Relaxed structures from a DFT study of Ge on Al's site at the I2 stacking fault on (0001) in AlN (P63mc)

They can include metastable forms and reference structures, such as a clean host or a free molecule. Learned potentials proposed many of the starting structures, and made any amorphous part.

A guest at one site (Al119GeN120, charge +1), relaxed in r2SCAN:
240
Lattice="9.3213 -5.3817 0 0 10.7633 0 -1.5536 -0.8969 24.9637" pbc="T T T"
N 4.66 -2.689 1.86
N 7.768 -2.691 1.86
N -0.001 0 1.862
N 3.106 0.006 1.86
N 6.213 0 1.862
N 1.557 2.689 1.86
N 4.655 2.689 1.86
N 7.765 2.69 1.86
N 0.001 5.381 1.86
N 3.106 5.382 1.862
N 6.212 5.381 1.86
N 1.553 8.075 1.86
Al 6.213 -3.587 2.467
Al 1.55 -0.897 2.47
Al 4.662 -0.897 2.47
Al 7.768 -0.897 2.468
Al -0.003 1.792 2.47
Al 3.106 1.794 2.48
Al 6.215 1.793 2.47
Al 1.553 4.488 2.47
Al 4.659 4.488 2.47
Al 7.766 4.485 2.468
Al -0.001 7.176 2.467
Al 3.106 7.177 2.468
N 6.213 -3.587 4.356
N 1.554 -0.896 4.357
N 4.659 -0.896 4.357
N 7.767 -0.896 4.357
N 0 1.795 4.357
N 3.106 1.794 4.362
N 6.212 1.795 4.357
N 1.553 4.484 4.357
N 4.66 4.484 4.357
N 7.767 4.485 4.357
N -0.001 7.176 4.356
N 3.106 7.176 4.357
Al 4.66 -2.691 4.961
Al 7.767 -2.69 4.961
Al -0.001 0 4.961
Al 3.106 -0.001 4.964
Al 6.213 0 4.961
Al 1.552 2.692 4.964
Al 4.661 2.692 4.964
Al 7.767 2.692 4.961
Al -0.001 5.382 4.961
Al 3.106 5.382 4.961
Al 6.214 5.382 4.961
Al 1.553 8.073 4.961
N 4.66 -2.69 6.852
N 7.767 -2.691 6.852
N -0.001 0 6.852
N 3.106 0 6.854
N 6.213 0 6.852
N 1.553 2.691 6.854
N 4.66 2.691 6.854
N 7.767 2.691 6.852
N -0.001 5.382 6.852
N 3.106 5.382 6.852
N 6.213 5.382 6.852
N 1.553 8.073 6.852
Al 6.213 -3.587 7.451
Al 1.552 -0.897 7.452
Al 4.66 -0.897 7.452
Al 7.767 -0.897 7.451
Al -0.001 1.794 7.452
Al 3.106 1.794 7.453
Al 6.214 1.794 7.452
Al 1.553 4.486 7.452
Al 4.66 4.486 7.452
Al 7.767 4.485 7.451
Al -0.001 7.176 7.451
Al 3.106 7.176 7.451
N 6.214 -3.587 9.345
N 1.553 -0.897 9.346
N 4.66 -0.897 9.346
N 7.767 -0.897 9.345
N -0.001 1.794 9.346
N 3.106 1.794 9.347
N 6.214 1.794 9.346
N 1.553 4.485 9.346
N 4.66 4.485 9.346
N 7.767 4.485 9.346
N -0.001 7.176 9.345
N 3.106 7.176 9.345
Al 4.66 -2.691 9.941
Al 7.767 -2.691 9.941
Al -0.001 0 9.941
Al 3.106 0 9.941
Al 6.214 0 9.941
Al 1.553 2.691 9.941
Al 4.66 2.691 9.941
Al 7.767 2.691 9.941
Al -0.001 5.382 9.941
Al 3.106 5.382 9.941
Al 6.214 5.382 9.941
Al 1.553 8.073 9.941
N 4.66 -2.691 11.85
N 7.767 -2.691 11.851
N 0 0 11.851
N 3.107 0 11.851
N 6.214 0 11.851
N 1.553 2.691 11.851
N 4.66 2.691 11.851
N 7.768 2.691 11.85
N 0 5.382 11.85
N 3.107 5.382 11.851
N 6.214 5.382 11.85
N 1.553 8.073 11.851
Al 7.767 -4.485 12.454
Al 3.107 -1.794 12.454
Al 6.214 -1.794 12.453
Al 1.553 0.897 12.454
Al 4.66 0.897 12.454
Al 7.767 0.897 12.453
Al -0.001 3.588 12.453
Al 3.107 3.588 12.453
Al 6.214 3.588 12.453
Al 1.553 6.279 12.453
Al 4.66 6.279 12.453
Al 0 8.969 12.454
N 7.767 -4.485 14.366
N 3.107 -1.794 14.366
N 6.214 -1.794 14.366
N 1.553 0.897 14.369
N 4.661 0.897 14.366
N 7.768 0.897 14.365
N 0 3.588 14.366
N 3.107 3.588 14.366
N 6.214 3.588 14.366
N 1.553 6.278 14.366
N 4.661 6.278 14.365
N 0 8.969 14.366
Al 6.213 -3.588 14.963
Al 1.553 -0.898 14.963
Al 4.661 -0.897 14.963
Al 7.767 -0.897 14.963
Al -0.001 1.794 14.963
Al 3.108 1.794 14.963
Al 6.215 1.794 14.963
Al 1.553 4.485 14.963
Al 4.661 4.485 14.963
Al 7.767 4.484 14.963
Al 0 7.175 14.963
Al 3.107 7.175 14.963
N 6.214 -3.588 16.865
N 1.553 -0.898 16.867
N 4.661 -0.897 16.866
N 7.767 -0.897 16.865
N -0.001 1.794 16.867
N 3.108 1.794 16.867
N 6.215 1.794 16.865
N 1.553 4.485 16.865
N 4.661 4.485 16.865
N 7.767 4.484 16.866
N 0 7.175 16.865
N 3.107 7.175 16.865
Al 7.765 -4.486 17.445
Al 3.109 -1.796 17.446
Al 6.215 -1.794 17.448
Al 1.553 0.897 17.436
Al 4.663 0.896 17.446
Al 7.768 0.897 17.449
Al -0.001 3.591 17.445
Al 3.108 3.591 17.446
Al 6.214 3.587 17.448
Al 1.553 6.279 17.448
Al 4.661 6.278 17.449
Al -0.002 8.967 17.446
N 1.553 0.897 19.348
N 7.768 -4.485 19.353
N 3.106 -1.793 19.353
N 6.214 -1.794 19.351
N 4.66 0.897 19.353
N 7.767 0.897 19.352
N 0 3.587 19.353
N 3.107 3.587 19.353
N 6.214 3.588 19.351
N 1.553 6.278 19.351
N 4.66 6.279 19.352
N 0 8.97 19.353
Al 6.212 -3.587 19.935
Al 1.553 -0.898 19.903
Al 4.663 -0.898 19.935
Al 7.766 -0.896 19.935
Al -0.001 1.794 19.902
Al 3.108 1.794 19.903
Al 6.216 1.795 19.935
Al 1.553 4.487 19.936
Al 4.662 4.486 19.935
Al 7.765 4.483 19.935
Al 0 7.174 19.935
Al 3.107 7.174 19.935
N 6.22 -3.588 21.837
N 1.553 -0.877 21.839
N 4.66 -0.897 21.838
N 7.77 -0.902 21.837
N 0.017 1.784 21.838
N 3.089 1.784 21.839
N 6.208 1.794 21.837
N 1.553 4.485 21.839
N 4.657 4.48 21.837
N 7.767 4.485 21.838
N 0.002 7.181 21.837
N 3.104 7.181 21.837
Al 7.746 -4.499 22.443
Al 3.13 -1.805 22.443
Al 6.217 -1.796 22.437
Ge 1.553 0.897 22.441
Al 4.682 0.883 22.443
Al 7.767 0.897 22.433
Al 0.001 3.614 22.443
Al 3.105 3.614 22.443
Al 6.21 3.586 22.437
Al 1.553 6.283 22.437
Al 4.66 6.279 22.433
Al -0.024 8.958 22.443
N 7.77 -4.485 24.329
N 3.105 -1.791 24.329
N 6.213 -1.793 24.329
N 1.553 0.897 24.317
N 4.657 0.897 24.329
N 7.767 0.897 24.326
N 0.001 3.586 24.329
N 3.105 3.586 24.329
N 6.214 3.588 24.329
N 1.553 6.278 24.329
N 4.66 6.279 24.326
N 0.001 8.972 24.329
Al 6.209 -3.586 24.935
Al 1.553 -0.925 24.948
Al 4.663 -0.898 24.939
Al 7.764 -0.894 24.935
Al -0.025 1.808 24.948
Al 3.131 1.808 24.948
Al 6.218 1.796 24.935
Al 1.553 4.488 24.939
Al 4.663 4.488 24.935
Al 7.764 4.483 24.939
Al -0.002 7.172 24.935
Al 3.107 7.172 24.935

A guest at one site (Al119GeN120, charge +1), relaxed in r2SCAN:
240
Lattice="9.3213 -5.3817 0 0 10.7633 0 -1.5536 -0.8969 24.9637" pbc="T T T"
N 0 0 1.844
N 4.661 -2.691 1.857
N 7.769 -2.693 1.856
N 3.105 0 1.856
N 6.214 0 1.854
N 1.553 2.689 1.856
N 4.66 2.691 1.857
N 7.769 2.693 1.856
N 0 5.382 1.857
N 3.107 5.382 1.854
N 6.217 5.382 1.856
N 1.552 8.075 1.856
Al 6.211 -3.586 2.466
Al 1.578 -0.911 2.475
Al 4.665 -0.898 2.463
Al 7.767 -0.893 2.463
Al 0 1.822 2.475
Al 3.11 1.796 2.467
Al 6.211 1.791 2.463
Al 1.555 4.489 2.463
Al 4.657 4.484 2.463
Al 7.744 4.471 2.475
Al 0 7.172 2.467
Al 3.11 7.173 2.463
N 6.214 -3.588 4.353
N 1.549 -0.894 4.351
N 4.659 -0.896 4.351
N 7.768 -0.899 4.351
N 0 1.789 4.351
N 3.107 1.794 4.353
N 6.216 1.795 4.351
N 1.554 4.483 4.351
N 4.662 4.486 4.351
N 7.772 4.487 4.351
N 0 7.176 4.353
N 3.106 7.176 4.351
Al 4.66 -2.69 4.959
Al 7.765 -2.69 4.961
Al 0 0 4.971
Al 3.109 0.002 4.961
Al 6.214 0 4.959
Al 1.556 2.692 4.961
Al 4.662 2.692 4.959
Al 7.769 2.688 4.961
Al 0 5.38 4.959
Al 3.107 5.382 4.959
Al 6.213 5.384 4.961
Al 1.553 8.07 4.961
N 4.661 -2.691 6.848
N 7.769 -2.691 6.849
N 3.106 0 6.849
N 6.214 0 6.848
N 1.553 2.69 6.849
N 4.661 2.691 6.848
N 7.768 2.692 6.849
N 0 5.382 6.848
N 3.107 5.382 6.848
N 6.215 5.381 6.849
N 1.554 8.074 6.849
N 0 0 6.853
Al 6.214 -3.588 7.453
Al 1.555 -0.897 7.456
Al 4.661 -0.897 7.452
Al 7.768 -0.897 7.452
Al 0 1.795 7.456
Al 3.107 1.794 7.453
Al 6.214 1.794 7.452
Al 1.554 4.485 7.452
Al 4.66 4.485 7.452
Al 7.767 4.484 7.456
Al 0 7.175 7.453
Al 3.108 7.175 7.452
N 6.214 -3.588 9.344
N 1.554 -0.897 9.346
N 4.661 -0.897 9.344
N 7.768 -0.897 9.344
N 0 1.794 9.346
N 3.107 1.794 9.344
N 6.214 1.794 9.344
N 1.554 4.485 9.344
N 4.661 4.485 9.344
N 7.768 4.485 9.346
N 0 7.176 9.344
N 3.107 7.176 9.344
Al 4.661 -2.691 9.944
Al 7.767 -2.691 9.945
Al 0 0 9.946
Al 3.108 0 9.945
Al 6.214 0 9.944
Al 1.554 2.691 9.945
Al 4.661 2.691 9.944
Al 7.768 2.69 9.945
Al 0 5.381 9.944
Al 3.107 5.382 9.944
Al 6.214 5.382 9.945
Al 1.554 8.072 9.945
N 4.661 -2.691 11.85
N 7.768 -2.691 11.851
N 0 0 11.852
N 3.107 0 11.851
N 6.214 0 11.85
N 1.554 2.691 11.851
N 4.661 2.691 11.85
N 7.768 2.691 11.851
N 0 5.382 11.85
N 3.107 5.382 11.85
N 6.214 5.382 11.851
N 1.553 8.073 11.851
Al 7.768 -4.485 12.458
Al 3.107 -1.794 12.457
Al 6.214 -1.794 12.457
Al 1.554 0.897 12.458
Al 4.661 0.897 12.457
Al 7.768 0.897 12.457
Al 0 3.588 12.457
Al 3.107 3.588 12.457
Al 6.214 3.588 12.458
Al 1.554 6.279 12.457
Al 4.661 6.279 12.457
Al 0 8.969 12.458
N 7.768 -4.485 14.368
N 3.107 -1.794 14.367
N 6.214 -1.794 14.366
N 1.554 0.897 14.367
N 4.661 0.897 14.366
N 7.768 0.897 14.367
N 0 3.588 14.367
N 3.107 3.588 14.366
N 6.214 3.588 14.367
N 1.554 6.279 14.366
N 4.661 6.279 14.367
N 0 8.97 14.368
Al 6.214 -3.587 14.969
Al 1.554 -0.897 14.969
Al 4.661 -0.897 14.968
Al 7.768 -0.897 14.968
Al 0 1.794 14.969
Al 3.107 1.794 14.968
Al 6.214 1.794 14.968
Al 1.554 4.485 14.968
Al 4.661 4.485 14.968
Al 7.768 4.485 14.97
Al 0 7.176 14.969
Al 3.107 7.176 14.968
N 6.214 -3.587 16.868
N 1.554 -0.897 16.868
N 4.661 -0.897 16.867
N 7.768 -0.897 16.867
N 0 1.794 16.868
N 3.107 1.794 16.868
N 6.214 1.794 16.868
N 1.554 4.485 16.867
N 4.661 4.485 16.868
N 7.768 4.485 16.87
N 0 7.176 16.868
N 3.107 7.176 16.868
Al 7.768 -4.483 17.453
Al 3.108 -1.794 17.453
Al 6.214 -1.793 17.453
Al 1.554 0.897 17.453
Al 4.66 0.897 17.453
Al 7.768 0.897 17.453
Al 0 3.589 17.453
Al 3.107 3.588 17.453
Al 6.213 3.587 17.453
Al 1.554 6.278 17.453
Al 4.66 6.279 17.453
Al 0.001 8.969 17.453
N 7.768 -4.483 19.358
N 3.108 -1.794 19.355
N 6.214 -1.793 19.355
N 1.554 0.897 19.356
N 4.661 0.897 19.355
N 7.768 0.897 19.356
N 0 3.588 19.355
N 3.107 3.588 19.355
N 6.213 3.587 19.358
N 1.554 6.278 19.355
N 4.661 6.279 19.356
N 0.001 8.969 19.358
Al 6.212 -3.586 19.936
Al 1.557 -0.896 19.936
Al 4.661 -0.897 19.939
Al 7.768 -0.897 19.939
Al 0.002 1.796 19.936
Al 3.108 1.794 19.939
Al 6.214 1.791 19.936
Al 1.554 4.485 19.939
Al 4.658 4.486 19.936
Al 7.768 4.485 19.927
Al 0.001 7.173 19.936
Al 3.107 7.176 19.939
N 6.215 -3.588 21.844
N 1.553 -0.897 21.844
N 4.661 -0.897 21.843
N 7.768 -0.896 21.842
N 0 1.794 21.844
N 3.107 1.794 21.842
N 6.215 1.795 21.844
N 1.554 4.485 21.843
N 4.661 4.485 21.844
N 7.768 4.485 21.838
N 0 7.176 21.844
N 3.108 7.176 21.842
Al 7.768 -4.484 22.393
Al 3.109 -1.795 22.426
Al 6.215 -1.792 22.426
Al 1.556 0.899 22.426
Al 4.659 0.896 22.426
Al 7.768 0.894 22.426
Al 0 3.59 22.426
Al 3.106 3.587 22.426
Al 6.214 3.588 22.393
Al 1.556 6.278 22.426
Al 4.658 6.28 22.426
Al 0.001 8.969 22.393
N 7.768 -4.505 24.33
N 3.101 -1.794 24.328
N 6.217 -1.799 24.328
N 1.554 0.897 24.329
N 4.664 0.902 24.328
N 7.768 0.897 24.33
N -0.003 3.583 24.328
N 3.113 3.588 24.328
N 6.232 3.598 24.33
N 1.551 6.284 24.328
N 4.661 6.279 24.33
N -0.017 8.98 24.33
Al 6.191 -3.576 24.934
Al 1.575 -0.882 24.934
Al 4.661 -0.897 24.924
Al 7.768 -0.901 24.928
Al 0.024 1.805 24.934
Al 3.111 1.796 24.928
Al 6.216 1.768 24.934
Al 1.554 4.485 24.924
Al 4.639 4.499 24.934
Ge 7.768 4.485 24.932
Al -0.002 7.15 24.934
Al 3.104 7.178 24.928
